Relaxed point defects in Pb5Zr2Ti3O15 (Pmm2)

Each is one defect in a periodic cell, named by the atoms that it adds and removes. Nearby atoms may have rearranged, and its site needn't be the most stable one. Unless it was free, the lattice is the bulk crystal's, which may come from another functional.

Ti in place of one O atom (O74Pb25Ti16Zr10, charge +4), loosely relaxed in r2SCAN:
125
Lattice="7.9721 0 -4.3555 3.986 0 8.711 3.986 -19.749 0" pbc="T T T"
O 11.989 -17.816 -2.903
O 10.027 -7.939 -2.904
O 7.975 -1.987 -2.867
O 10.244 -15.58 -2.817
O 8.007 -13.69 -2.81
O 7.975 -9.884 -2.823
O 7.975 -6.083 -2.795
O 6.027 -4.162 -2.831
O 5.853 -0.009 -2.743
Ti 9.954 -13.751 -2.553
O 10.148 -11.766 -2.575
Zr 9.981 -17.727 -2.518
Ti 9.946 -9.853 -2.528
Ti 5.99 -6.035 -2.406
Ti 10.007 -6.042 -2.446
Zr 5.989 -2.075 -2.414
O 9.991 -13.775 -0.739
Pb 4.092 -11.822 -0.728
O 9.951 -9.745 -0.736
O 10.008 -6.134 -0.666
O 6.034 -13.639 -0.628
O 6.015 -9.899 -0.646
O 5.985 -5.997 -0.643
O 6.002 -17.69 -0.485
O 9.999 -17.453 -0.516
O 2.038 -1.977 -0.451
O 9.987 -1.872 -0.457
O 6.005 -2.096 -0.445
Pb 8.144 -15.905 -0.25
Pb 8.308 -11.87 -0.31
Pb 3.957 -15.867 -0.151
Pb 8.179 -7.87 -0.187
Pb 11.808 -15.642 -0.095
Pb 3.96 -7.85 -0.101
Pb 4.032 -4.102 -0.025
Pb 7.912 -4.14 -0.006
Pb 0.077 -0.065 -0.025
Pb 3.904 -0.118 -0.043
Pb 8.007 -0.095 -0.01
Pb 11.864 -11.803 0.451
O 4.051 -13.407 1.288
Ti 6.112 -13.83 1.447
O 3.982 -10.016 1.38
O 7.998 -17.63 1.462
O 11.949 -17.585 1.465
O 7.992 -13.637 1.499
O 8.003 -9.897 1.479
Ti 6.128 -9.771 1.452
O 9.955 -7.968 1.51
O 5.895 -7.918 1.484
O 3.979 -5.984 1.531
O 9.999 -4.161 1.532
O 1.941 -4.145 1.55
O 6.012 -4.148 1.523
O 3.998 -2.09 1.522
O 7.991 -2.063 1.479
O 2.077 -0.015 1.543
O 10.006 -19.745 1.598
O 13.928 -19.738 1.608
O 5.832 -15.627 1.604
O 9.973 -15.574 1.564
O 9.921 -11.775 1.61
O 7.986 -6.05 1.555
O 11.935 -13.668 1.718
O 11.938 -9.867 1.694
Zr 6.009 -17.704 1.915
Zr 9.976 -17.717 1.937
Zr 13.921 -17.672 1.906
Ti 5.994 -6.041 1.937
Zr 1.995 -2.089 1.925
Zr 5.99 -2.062 1.929
Zr 9.977 -2.101 1.936
Ti 9.898 -13.756 2.036
Ti 9.918 -9.828 2.02
Ti 9.946 -6.041 1.959
Ti 4.358 -11.753 2.209
O 5.75 -13.054 3.071
O 5.778 -10.444 3.111
O 9.964 -6.069 3.724
O 5.953 -6.042 3.706
O 9.901 -13.727 3.802
O 13.934 -13.658 3.839
O 9.899 -9.835 3.775
O 6.071 -17.777 3.895
O 13.949 -17.575 3.897
O 9.987 -17.525 3.911
O 6.104 -2.048 3.906
O 9.884 -2.014 3.904
Pb 7.676 -11.796 4.102
Pb 11.863 -15.724 4.273
Pb 11.811 -11.818 4.307
Pb 3.963 -7.988 4.306
Pb 11.933 -7.921 4.304
Pb 4.016 -4.215 4.349
Pb 7.983 -0.294 4.273
Pb 3.777 -0.073 4.301
Pb 8.008 -15.751 4.366
Pb 7.989 -7.923 4.38
Pb 11.958 -4.181 4.363
Pb 7.95 -4.139 4.352
O 7.975 -17.604 5.913
O 9.891 -15.559 5.902
O 5.992 -15.54 5.909
O 5.952 -11.775 5.898
O 9.989 -11.773 5.907
O 5.969 -8.005 5.881
O 9.943 -7.964 5.867
O 3.978 -6.089 5.89
O 7.959 -6.065 5.926
O 5.933 -4.171 5.889
O 7.98 -2.171 5.882
O 3.991 -2.011 5.857
O 11.981 -17.326 6.005
O 7.939 -13.615 6.037
O 7.934 -9.887 5.981
O 6.146 -0.012 5.969
Zr 9.992 -17.753 6.242
Ti 9.952 -13.726 6.262
Ti 9.98 -9.869 6.257
Ti 5.958 -6.054 6.298
Zr 5.972 -2.072 6.279
Ti 5.967 -13.744 6.447
Ti 5.98 -9.842 6.429
O 5.961 -6.046 8.064
O 5.956 -9.901 8.171

Ti in place of one O atom (O74Pb25Ti16Zr10, charge +6), loosely relaxed in r2SCAN:
125
Lattice="7.9721 0 -4.3555 3.986 0 8.711 3.986 -19.749 0" pbc="T T T"
O 12 -17.798 -2.918
O 10.101 -7.973 -2.929
O 7.979 -2.011 -2.856
O 10.284 -15.55 -2.813
O 8.021 -13.655 -2.798
O 8.002 -9.91 -2.811
O 8.007 -6.113 -2.788
O 6.048 -4.17 -2.798
O 5.887 -0.007 -2.738
Ti 9.88 -13.774 -2.575
Ti 9.849 -9.827 -2.563
Zr 9.986 -17.726 -2.544
Ti 10.02 -6.041 -2.469
O 10.282 -11.765 -2.44
Ti 6.006 -6.035 -2.389
Zr 5.99 -2.078 -2.394
O 9.964 -9.696 -0.775
O 9.995 -13.78 -0.746
O 10.031 -6.16 -0.686
O 6.111 -13.616 -0.607
O 6.107 -9.949 -0.615
O 6.002 -6.02 -0.626
O 6.026 -17.603 -0.495
O 10.001 -17.445 -0.531
Pb 8.347 -11.917 -0.364
O 6.003 -2.067 -0.423
O 2.038 -2.024 -0.427
O 10.022 -1.898 -0.438
Pb 8.046 -16.003 -0.334
Pb 3.948 -15.968 -0.243
Pb 8.211 -7.827 -0.225
Pb 3.924 -7.748 -0.189
Pb 11.726 -15.665 -0.14
Pb 4.024 -4.065 -0.025
Pb 7.929 -4.125 0.009
Pb 3.934 -0.135 -0.029
Pb 7.948 -0.083 0.005
Pb 11.852 -11.791 0.468
O 4.214 -13.244 1.134
O 4.187 -10.252 1.147
Ti 6.111 -13.916 1.422
Ti 6.134 -9.659 1.389
O 7.992 -17.65 1.455
O 11.929 -17.641 1.459
O 7.978 -13.598 1.528
O 8.001 -9.871 1.496
O 9.983 -7.957 1.506
O 5.887 -7.913 1.548
O 4.007 -5.984 1.513
O 9.986 -4.169 1.548
O 6.032 -4.133 1.542
O 4.004 -2.094 1.54
O 7.994 -2.047 1.494
O 9.992 -19.741 1.598
O 10.013 -15.573 1.617
O 9.933 -11.757 1.601
O 7.989 -6.058 1.573
O 1.958 -4.155 1.561
O 2.073 -0.031 1.55
O 9.986 -0.001 1.634
O 5.861 -15.645 1.667
O 11.927 -13.606 1.733
O 11.942 -9.885 1.684
Zr 6.011 -17.746 1.942
Zr 13.9 -17.696 1.89
Zr 1.998 -2.097 1.938
Zr 9.958 -17.705 1.957
Ti 9.862 -13.765 2.028
Ti 9.883 -9.81 2.013
Ti 6.002 -5.992 1.962
Ti 9.943 -6.038 1.987
Zr 5.995 -2.053 1.953
Zr 9.975 -2.103 1.957
Ti 4.278 -11.761 2.245
O 5.724 -13.047 3.024
O 5.76 -10.528 2.982
O 5.969 -6.015 3.727
O 9.9 -13.69 3.798
O 13.927 -13.598 3.849
O 9.904 -9.832 3.772
O 9.969 -6.093 3.754
O 6.098 -17.788 3.922
O 13.946 -17.559 3.899
O 9.997 -17.526 3.94
O 6.106 -2.042 3.93
O 9.902 -2.012 3.928
Pb 7.63 -11.818 4.033
Pb 11.808 -15.741 4.25
Pb 11.687 -11.834 4.225
Pb 3.936 -7.945 4.293
Pb 11.875 -7.892 4.28
Pb 7.979 -0.313 4.281
Pb 3.757 -0.14 4.295
Pb 7.966 -15.723 4.401
Pb 7.991 -7.907 4.393
Pb 4.003 -4.183 4.37
Pb 11.959 -4.154 4.378
Pb 7.948 -4.138 4.376
O 5.935 -15.541 5.938
O 9.93 -15.526 5.902
O 5.965 -11.761 5.858
O 9.99 -11.767 5.906
O 5.964 -7.997 5.901
O 9.979 -7.988 5.884
O 3.983 -6.077 5.921
O 5.961 -4.173 5.907
O 7.986 -2.166 5.902
O 3.995 -2.057 5.878
O 7.97 -17.495 5.998
O 11.982 -17.299 6.036
O 7.92 -13.657 6.025
O 7.948 -9.853 6.027
O 7.978 -6.089 5.955
O 6.135 -0.016 6.005
Zr 9.982 -17.767 6.218
Ti 9.91 -13.712 6.286
Ti 9.932 -9.881 6.284
Ti 5.945 -6.039 6.306
Zr 5.977 -2.075 6.305
Ti 5.915 -13.765 6.446
Ti 5.94 -9.815 6.429
Pb 7.871 -11.805 7.865
O 5.998 -6.059 8.081
O 5.95 -9.945 8.176
Pb 4.033 -0.113 8.695

Ti in place of one O atom (O74Pb25Ti16Zr10, charge +3, atomic moments summing to 0.8 μB), loosely relaxed in r2SCAN:
125
Lattice="7.9721 0 -4.3555 3.986 0 8.711 3.986 -19.749 0" pbc="T T T"
O 10.081 -15.571 -2.829
O 7.986 -13.725 -2.759
O 9.966 -11.769 -2.829
O 7.983 -9.871 -2.761
O 9.996 -7.975 -2.832
O 7.986 -6.104 -2.811
O 6.064 -4.188 -2.842
O 5.754 -0.004 -2.844
O 7.968 -1.744 -2.66
Zr 9.868 -17.7 -2.621
Zr 5.934 -2.157 -2.607
Ti 9.979 -13.691 -2.471
O 12.035 -17.836 -2.439
Ti 9.972 -9.872 -2.395
Ti 5.983 -6.084 -2.428
Ti 9.95 -6.07 -2.419
O 10.035 -13.722 -0.667
O 5.999 -6.043 -0.651
O 5.68 -17.687 -0.616
O 5.97 -13.706 -0.615
O 5.995 -9.863 -0.621
O 9.986 -9.869 -0.626
O 9.941 -6.055 -0.649
O 6.031 -2.039 -0.556
O 9.894 -1.895 -0.56
Ti 12.077 -17.833 -0.543
O 10.108 -17.699 -0.539
O 1.772 -2.04 -0.482
Pb 7.907 -0.768 -0.386
Pb 8.201 -15.472 -0.11
Pb 3.961 -15.403 -0.123
Pb 12.064 -15.087 -0.117
Pb 4.069 -4.276 -0.054
Pb 4.207 -0.164 -0.142
Pb 4 -11.701 -0.018
Pb 8.004 -11.721 -0.033
Pb 11.971 -11.62 -0.029
Pb 3.995 -7.99 -0.001
Pb 7.978 -7.996 -0.018
Pb 7.974 -4.332 -0.027
Zr 6.061 -17.669 1.33
O 4.025 -2.179 1.345
O 12.069 -17.717 1.372
O 5.942 -15.588 1.446
O 2.276 -0.002 1.426
O 8.05 -17.55 1.462
O 10.043 -15.565 1.534
O 8.003 -13.716 1.531
O 4.019 -13.645 1.537
O 6.034 -11.77 1.493
O 9.967 -11.767 1.515
O 5.975 -7.967 1.535
O 9.982 -7.966 1.526
O 1.938 -4.161 1.518
O 6.011 -4.178 1.525
O 9.922 -4.174 1.506
O 7.97 -2.075 1.478
O 11.989 -13.621 1.558
O 4.008 -9.886 1.593
O 7.991 -9.858 1.58
O 11.972 -9.862 1.589
O 7.969 -6.083 1.578
O 3.992 -6.031 1.566
O 5.881 -0.023 1.58
Zr 2.032 -2.101 1.716
O 14.134 -19.73 1.796
Ti 6.005 -13.689 1.835
Zr 10.015 -17.695 1.885
Zr 10.005 -2.051 1.892
Ti 9.967 -13.671 1.962
Ti 5.997 -9.874 1.958
Ti 9.963 -9.87 1.972
Ti 5.974 -6.075 1.973
Ti 9.957 -6.064 1.962
Zr 5.958 -2.095 1.964
Zr 14.018 -17.652 2.053
O 5.944 -13.72 3.642
O 9.987 -13.678 3.723
O 5.998 -9.888 3.723
O 9.967 -9.888 3.736
O 10.002 -6.058 3.728
O 6.001 -6.042 3.741
O 10.125 -17.659 3.846
O 13.99 -13.658 3.786
Pb 7.286 -19.396 3.913
O 6.103 -2.11 3.908
O 10.113 -2.049 3.89
O 14.121 -17.636 3.996
Pb 11.974 -4.347 4.219
Pb 11.856 -0.227 4.183
Pb 7.903 -15.495 4.296
Pb 11.823 -15.526 4.341
Pb 7.972 -7.997 4.347
Pb 11.961 -8.018 4.336
Pb 3.951 -4.208 4.347
Pb 7.853 -4.239 4.313
Pb 7.796 -0.199 4.273
Pb 7.971 -11.736 4.353
Pb 11.943 -11.744 4.361
Pb 3.974 -7.96 4.356
O 7.904 -17.551 5.673
O 9.893 -15.544 5.813
O 3.966 -2.282 5.812
O 5.974 -15.547 5.931
O 5.992 -11.762 5.891
O 9.981 -11.784 5.887
O 7.984 -9.877 5.947
O 5.991 -7.967 5.885
O 9.969 -7.983 5.871
O 7.991 -6.054 5.936
O 3.985 -6.03 5.932
O 5.999 -4.192 5.874
O 7.937 -2.178 5.852
O 11.906 -17.399 6.012
O 7.956 -13.665 5.956
O 6.151 -0.013 5.964
Zr 9.896 -17.726 6.07
Zr 5.907 -2.07 6.223
Ti 9.962 -13.689 6.325
Ti 5.994 -9.864 6.339
Ti 9.973 -9.874 6.326
Ti 5.989 -6.068 6.311
Ti 6.017 -13.644 6.377
O 5.998 -9.866 8.1
O 5.961 -6.042 8.083

Ti in place of one O atom (O74Pb25Ti16Zr10, charge +5, atomic moments summing to 0.8 μB), loosely relaxed in r2SCAN:
125
Lattice="7.9721 0 -4.3555 3.986 0 8.711 3.986 -19.749 0" pbc="T T T"
O 11.998 -17.809 -2.92
O 10.071 -7.958 -2.914
O 7.977 -2 -2.861
O 10.286 -15.561 -2.799
O 8.027 -13.665 -2.792
O 7.997 -9.905 -2.811
O 7.995 -6.103 -2.787
O 6.044 -4.168 -2.809
O 5.871 -0.006 -2.747
Ti 9.934 -13.752 -2.564
O 10.224 -11.766 -2.585
Zr 9.983 -17.723 -2.542
Ti 9.901 -9.852 -2.547
Ti 10.013 -6.046 -2.456
Ti 6.002 -6.039 -2.388
Zr 5.99 -2.079 -2.403
Pb 3.877 -11.825 -0.771
O 9.981 -9.747 -0.76
O 10.03 -13.739 -0.744
O 10.02 -6.145 -0.675
O 6.067 -13.602 -0.602
O 6.048 -9.964 -0.611
O 6.002 -6.004 -0.626
O 6.042 -17.604 -0.495
O 9.996 -17.458 -0.529
O 5.994 -2.071 -0.434
O 2.035 -2.021 -0.438
O 10.023 -1.885 -0.449
Pb 8.041 -15.999 -0.322
Pb 8.324 -11.911 -0.344
Pb 3.95 -15.922 -0.198
Pb 8.195 -7.849 -0.206
Pb 11.727 -15.655 -0.14
Pb 3.931 -7.811 -0.14
Pb 4.024 -4.089 -0.027
Pb 7.927 -4.133 0.001
Pb 3.939 -0.133 -0.035
Pb 7.961 -0.06 0.006
Pb 11.85 -11.799 0.451
O 4.131 -13.36 1.222
O 4.074 -10.094 1.269
Ti 6.096 -13.889 1.448
Ti 6.119 -9.693 1.429
O 7.996 -17.647 1.464
O 11.936 -17.647 1.452
O 7.987 -13.617 1.497
O 8.001 -9.878 1.475
O 9.971 -7.961 1.495
O 5.908 -7.906 1.511
O 3.998 -5.984 1.523
O 9.994 -4.165 1.539
O 6.028 -4.135 1.532
O 4.002 -2.094 1.53
O 7.993 -2.047 1.487
O 2.076 -0.029 1.535
O 9.99 -19.739 1.593
O 13.963 -19.744 1.63
O 10.014 -15.577 1.601
O 9.932 -11.763 1.609
O 7.992 -6.053 1.555
O 1.951 -4.153 1.556
O 5.858 -15.647 1.657
O 11.93 -13.634 1.728
O 11.942 -9.867 1.681
Zr 6.011 -17.739 1.934
Zr 13.908 -17.684 1.899
Ti 6.002 -6.007 1.947
Zr 1.998 -2.096 1.929
Zr 5.995 -2.054 1.94
Zr 9.976 -2.1 1.946
Zr 9.966 -17.699 1.959
Ti 9.865 -13.761 2.027
Ti 9.892 -9.82 2.01
Ti 9.951 -6.042 1.97
Ti 4.34 -11.747 2.224
O 5.769 -13.058 3.056
O 5.787 -10.458 3.058
O 9.965 -6.09 3.737
O 5.975 -6.021 3.712
O 9.89 -13.707 3.795
O 13.93 -13.634 3.829
O 9.899 -9.826 3.766
O 6.085 -17.807 3.911
O 13.94 -17.553 3.9
O 10.007 -17.528 3.938
O 6.104 -2.037 3.918
O 9.903 -2.009 3.916
Pb 7.66 -11.804 4.07
Pb 11.818 -15.701 4.274
Pb 11.741 -11.827 4.271
Pb 3.944 -7.968 4.292
Pb 11.895 -7.925 4.306
Pb 7.977 -0.309 4.274
Pb 3.75 -0.116 4.291
Pb 7.978 -15.71 4.402
Pb 8.001 -7.915 4.387
Pb 4.011 -4.194 4.36
Pb 11.961 -4.176 4.37
Pb 7.953 -4.148 4.366
O 5.958 -15.546 5.907
O 9.913 -15.526 5.905
O 5.967 -11.767 5.885
O 9.992 -11.771 5.899
O 5.974 -7.997 5.877
O 9.967 -7.986 5.895
O 3.985 -6.081 5.906
O 7.977 -6.075 5.942
O 5.954 -4.174 5.896
O 7.985 -2.172 5.886
O 3.997 -2.041 5.871
O 7.972 -17.532 5.97
O 11.982 -17.287 6.038
O 7.925 -13.635 6.03
O 7.946 -9.876 6.014
O 6.153 -0.013 6.004
Zr 9.983 -17.761 6.217
Ti 9.916 -13.701 6.294
Ti 9.936 -9.888 6.293
Ti 5.953 -6.048 6.302
Zr 5.977 -2.075 6.294
Ti 5.914 -13.761 6.428
Ti 5.946 -9.822 6.412
O 5.983 -6.053 8.072
O 5.948 -9.916 8.158
Pb 4.039 -0.109 8.69

Ti in place of one Pb atom (O75Pb24Ti16Zr10, charge +2), loosely relaxed in r2SCAN:
125
Lattice="7.9721 0 -4.3555 3.986 0 8.711 3.986 -19.749 0" pbc="T T T"
Ti 11.69 -19.494 -3.721
O 7.859 -1.689 -3.194
O 9.997 -15.602 -2.867
O 9.932 -7.966 -2.85
O 7.955 -6.056 -2.851
O 11.869 -17.761 -2.85
O 8.005 -13.706 -2.805
O 9.981 -11.782 -2.82
O 7.97 -9.869 -2.791
O 10.069 -19.629 -2.727
Zr 5.934 -2.122 -2.554
Ti 9.992 -13.692 -2.4
Ti 9.953 -9.869 -2.389
Ti 5.958 -6.069 -2.43
Ti 9.941 -6.06 -2.411
Zr 9.894 -17.54 -2.231
O 5.978 -13.813 -0.675
O 5.914 -6.062 -0.67
O 9.627 -2.11 -0.735
O 9.958 -13.731 -0.639
O 5.974 -9.85 -0.643
O 9.946 -9.864 -0.63
O 9.936 -6.039 -0.647
O 6.009 -2.045 -0.555
O 6.094 -17.449 -0.467
O 2.075 -2.287 -0.526
O 9.897 -17.56 -0.318
Pb 8.014 -0.311 -0.211
Pb 4.109 -15.483 -0.076
Pb 3.899 -4.306 -0.135
Pb 8.056 -4.073 -0.135
Pb 8.048 -19.668 -0.03
Pb 7.953 -15.474 0.001
Pb 7.982 -11.757 0.005
Pb 11.962 -11.798 0.009
Pb 3.967 -11.749 -0.012
Pb 3.973 -7.995 -0.025
Pb 7.927 -7.974 -0.024
Pb 12.096 -15.611 0.12
O 5.642 -19.642 1.236
O 9.755 -0.1 1.342
O 10.131 -19.736 1.429
O 9.952 -4.149 1.421
O 7.948 -2.189 1.437
O 5.96 -11.772 1.53
O 9.964 -11.784 1.509
O 5.953 -7.956 1.5
O 9.953 -7.952 1.506
O 3.922 -6.068 1.528
O 1.932 -4.144 1.502
O 5.969 -15.587 1.597
O 4.008 -13.699 1.554
O 7.947 -13.656 1.607
O 11.961 -13.73 1.617
O 3.972 -9.858 1.576
O 7.962 -9.866 1.566
O 11.955 -9.862 1.561
O 7.933 -6.018 1.576
O 5.82 -4.135 1.58
Zr 1.903 -2.045 1.637
O 3.912 -1.679 1.579
O 7.967 -17.976 1.692
Zr 14.081 -17.9 1.696
O 9.879 -15.593 1.68
Zr 5.941 -2.077 1.779
Zr 10.063 -17.698 1.91
Zr 6.001 -17.645 1.877
O 12.094 -17.456 1.854
Ti 9.96 -9.872 1.931
Ti 5.964 -6.03 1.929
Ti 9.913 -6.048 1.876
Zr 9.963 -2.077 1.912
Ti 5.979 -13.656 2.005
Ti 9.978 -13.701 1.994
Ti 5.964 -9.861 1.952
O 14.945 -18.781 3.519
O 9.977 -5.979 3.648
O 14.017 -13.698 3.724
O 5.981 -9.858 3.714
O 9.97 -9.88 3.694
O 5.959 -6.061 3.696
O 5.945 -13.681 3.767
O 10.016 -13.646 3.758
O 9.784 -2.087 3.841
O 6.031 -1.761 3.775
O 9.989 -17.998 3.87
O 5.898 -17.703 3.891
Pb 4.28 -0.023 4.115
Pb 11.949 -4.34 4.184
Pb 7.978 -4.187 4.236
Pb 7.85 -0.11 4.209
Pb 7.989 -15.578 4.328
Pb 11.941 -15.512 4.3
Pb 7.979 -11.76 4.346
Pb 11.975 -11.761 4.335
Pb 3.973 -7.986 4.313
Pb 7.962 -7.996 4.309
Pb 11.945 -8.023 4.321
Pb 3.946 -4.164 4.272
O 8.051 -17.518 5.692
O 5.99 -4.128 5.731
O 3.957 -2.119 5.745
O 12.011 -17.642 5.782
O 10.015 -15.587 5.772
O 5.983 -7.951 5.848
O 9.962 -7.966 5.843
O 7.95 -1.978 5.834
O 6.072 -15.606 5.912
O 8.01 -13.691 5.921
O 5.98 -11.784 5.879
O 9.987 -11.781 5.895
O 7.975 -9.872 5.914
O 3.981 -6.001 5.853
O 7.981 -6.013 5.858
O 9.999 -4.142 5.87
O 9.937 -19.745 6.008
Ti 5.958 -6.033 6.182
Zr 9.994 -17.693 6.288
Ti 6.028 -13.716 6.316
Ti 9.988 -13.702 6.254
Ti 5.969 -9.877 6.289
Ti 9.958 -9.877 6.307
Zr 5.939 -2.066 6.256
O 5.96 -5.938 7.966
O 5.976 -9.88 8.052

Pb in place of one O atom (O74Pb26Ti15Zr10, charge +2), loosely relaxed in r2SCAN:
125
Lattice="7.9721 0 -4.3555 3.986 0 8.711 3.986 -19.749 0" pbc="T T T"
O 7.97 -2.179 -3.074
O 9.944 -15.555 -2.851
O 8.003 -13.651 -2.826
O 9.997 -11.747 -2.833
O 7.989 -9.863 -2.755
O 9.952 -7.957 -2.822
O 7.966 -6.03 -2.802
O 12.077 -17.481 -2.702
Zr 5.903 -2.155 -2.667
O 6.133 -0.02 -2.67
Zr 10.034 -17.673 -2.45
Ti 9.968 -13.653 -2.462
Ti 9.971 -9.857 -2.383
Ti 5.983 -6.079 -2.44
Ti 9.983 -6.046 -2.389
O 5.855 -17.625 -0.717
O 5.987 -13.68 -0.693
O 10.014 -13.691 -0.671
O 5.979 -6.002 -0.667
O 5.332 -2.254 -0.667
O 5.994 -9.863 -0.619
O 9.991 -9.859 -0.619
O 9.927 -6.003 -0.614
Pb 12.824 -18.23 -0.488
O 10.287 -17.502 -0.454
O 2.141 -1.993 -0.516
O 9.907 -2.039 -0.494
Pb 7.628 -1.015 -0.477
Pb 4.025 -0.413 -0.248
Pb 4.024 -4.2 -0.12
Pb 3.995 -15.451 -0.023
Pb 8.168 -15.431 -0.04
Pb 11.884 -15.293 -0.034
Pb 4.017 -11.721 -0.024
Pb 7.984 -11.733 -0.02
Pb 11.979 -11.695 -0.005
Pb 3.97 -7.978 -0.006
Pb 7.966 -7.994 -0.003
Pb 7.987 -4.33 -0.017
Zr 6.108 -17.68 1.203
O 6.054 -15.542 1.413
O 5.994 -0.093 1.403
O 8.067 -17.515 1.496
O 6.001 -11.769 1.498
O 9.996 -11.755 1.512
O 6.003 -7.961 1.515
O 9.97 -7.954 1.515
O 1.996 -4.171 1.526
O 5.912 -4.178 1.542
O 9.963 -4.146 1.541
O 5.896 -19.706 1.592
O 14.133 -19.646 1.638
O 10.035 -15.523 1.561
O 4.012 -13.682 1.561
O 8.022 -13.654 1.562
O 12.009 -13.625 1.629
O 7.989 -9.866 1.573
O 11.977 -9.859 1.582
O 4.004 -9.846 1.583
O 7.963 -6.038 1.591
O 7.926 -2.156 1.593
O 3.944 -2.007 1.57
O 12.123 -17.556 1.714
O 3.976 -6.117 1.654
Zr 10.062 -17.789 1.754
Zr 1.972 -2.085 1.845
Zr 9.94 -1.983 1.843
Ti 6 -13.691 1.907
Ti 5.981 -9.868 1.948
Ti 9.983 -13.648 2.007
Ti 9.973 -9.862 1.957
Ti 5.923 -6.074 1.978
Ti 9.96 -6.054 1.958
Zr 5.912 -2.125 1.993
Zr 14.1 -17.594 2.169
O 6.01 -13.716 3.682
O 5.988 -9.87 3.711
O 9.976 -9.859 3.719
O 6 -6.05 3.744
O 9.95 -6.064 3.722
O 10.036 -17.886 3.77
O 10 -13.634 3.766
O 14.003 -13.64 3.765
O 9.991 -1.894 3.831
O 5.875 -1.953 3.906
O 14.219 -17.756 4.074
Pb 11.873 -19.708 4.235
Pb 7.876 -15.512 4.249
Pb 7.914 -4.325 4.249
Pb 11.824 -0.2 4.215
Pb 11.983 -15.474 4.308
Pb 7.972 -11.736 4.335
Pb 11.957 -11.715 4.336
Pb 3.978 -7.979 4.344
Pb 7.978 -8.013 4.325
Pb 11.983 -7.984 4.342
Pb 12.005 -4.266 4.277
Pb 4.065 -0.03 4.289
Pb 3.899 -4.176 4.37
O 7.951 -17.579 5.609
O 7.927 -1.945 5.649
O 12.011 -17.746 5.824
O 10.017 -15.56 5.756
O 9.919 -4.191 5.774
O 9.874 -19.743 5.863
O 8.001 -13.657 5.894
O 6.019 -11.752 5.877
O 9.985 -11.748 5.869
O 7.99 -9.853 5.946
O 5.981 -7.97 5.859
O 9.978 -7.967 5.879
O 7.969 -6.069 5.888
O 3.983 -6.036 5.921
O 6.018 -4.164 5.871
O 3.972 -2.128 5.855
Zr 9.977 -17.636 5.98
O 6.089 -15.537 5.985
Zr 5.97 -2.095 6.198
Ti 6.014 -13.652 6.35
Ti 9.959 -13.665 6.252
Ti 5.999 -9.86 6.326
Ti 9.979 -9.866 6.327
Ti 5.971 -6.077 6.283
O 5.95 -6.089 8.049
O 6.002 -9.837 8.088
